Relaxed point defects in Lu9V6C14 (C2/m)

Each is one defect in a periodic cell, named by the atoms that it adds and removes. Nearby atoms may have rearranged, and its site needn't be the most stable one. Unless it was free, the lattice is the bulk crystal's, which may come from another functional.

One interstitial H atom (C28HLu18V12), relaxed in r2SCAN with the lattice free:
59
Lattice="-5.8056 0 0.0005 -1.9326 0 -24.64 16.4465 -5.0342 24.6387" pbc="T T T"
V -0.946 -1.678 -16.16
C 0.989 -1.682 -15.35
Lu 2.963 -1.741 -13.754
C -0.943 -1.676 -12.334
Lu 0.957 -1.741 -10.914
C 2.931 -1.682 -9.318
V -0.939 -1.678 -8.507
C 5.827 -3.359 -7.753
C 2.924 -1.674 -7.753
Lu 3.895 -3.356 -6.178
Lu 0.992 -1.677 -6.178
C 7.767 -3.359 -4.617
C -0.941 -1.674 -4.616
V 5.827 -3.355 -3.847
V 2.924 -1.678 -3.847
C 7.761 -3.349 -3.054
C -0.948 -1.684 -3.053
Lu 3.92 -3.309 -1.417
Lu 1.017 -1.724 -1.416
C 5.829 -3.357 -0.014
C 2.926 -1.676 -0.014
Lu 10.721 -5.034 1.388
Lu 7.738 -3.309 1.388
Lu 4.835 -1.724 1.388
C 12.594 -5.034 3.03
C 9.703 -3.349 3.025
C 0.995 -1.684 3.025
V 14.541 -5.034 3.778
V 5.831 -3.355 3.819
V 2.928 -1.678 3.819
C 12.605 -5.034 4.591
C 9.696 -3.359 4.588
C 0.988 -1.674 4.589
Lu 10.667 -5.034 6.149
Lu 7.763 -3.356 6.149
Lu 4.86 -1.677 6.15
C 14.533 -5.034 7.723
C 5.831 -3.359 7.725
C 2.928 -1.674 7.725
V 12.597 -5.034 8.528
V 9.695 -3.355 8.479
C 14.542 -5.034 9.286
C 5.824 -3.35 9.29
Lu 10.592 -5.034 10.884
Lu 7.798 -3.292 10.886
H 12.601 -5.034 12.305
C 9.698 -3.357 12.305
Lu 14.61 -5.034 13.726
Lu 5.793 -3.292 13.725
C 10.66 -5.034 15.324
C 7.766 -3.35 15.321
V 12.605 -5.034 16.082
V 9.702 -3.355 16.132
C 10.669 -5.034 16.887
Lu 14.535 -5.034 18.462
C 12.597 -5.034 20.02
V 10.661 -5.034 20.832
C 12.608 -5.034 21.581
Lu 14.481 -5.034 23.222
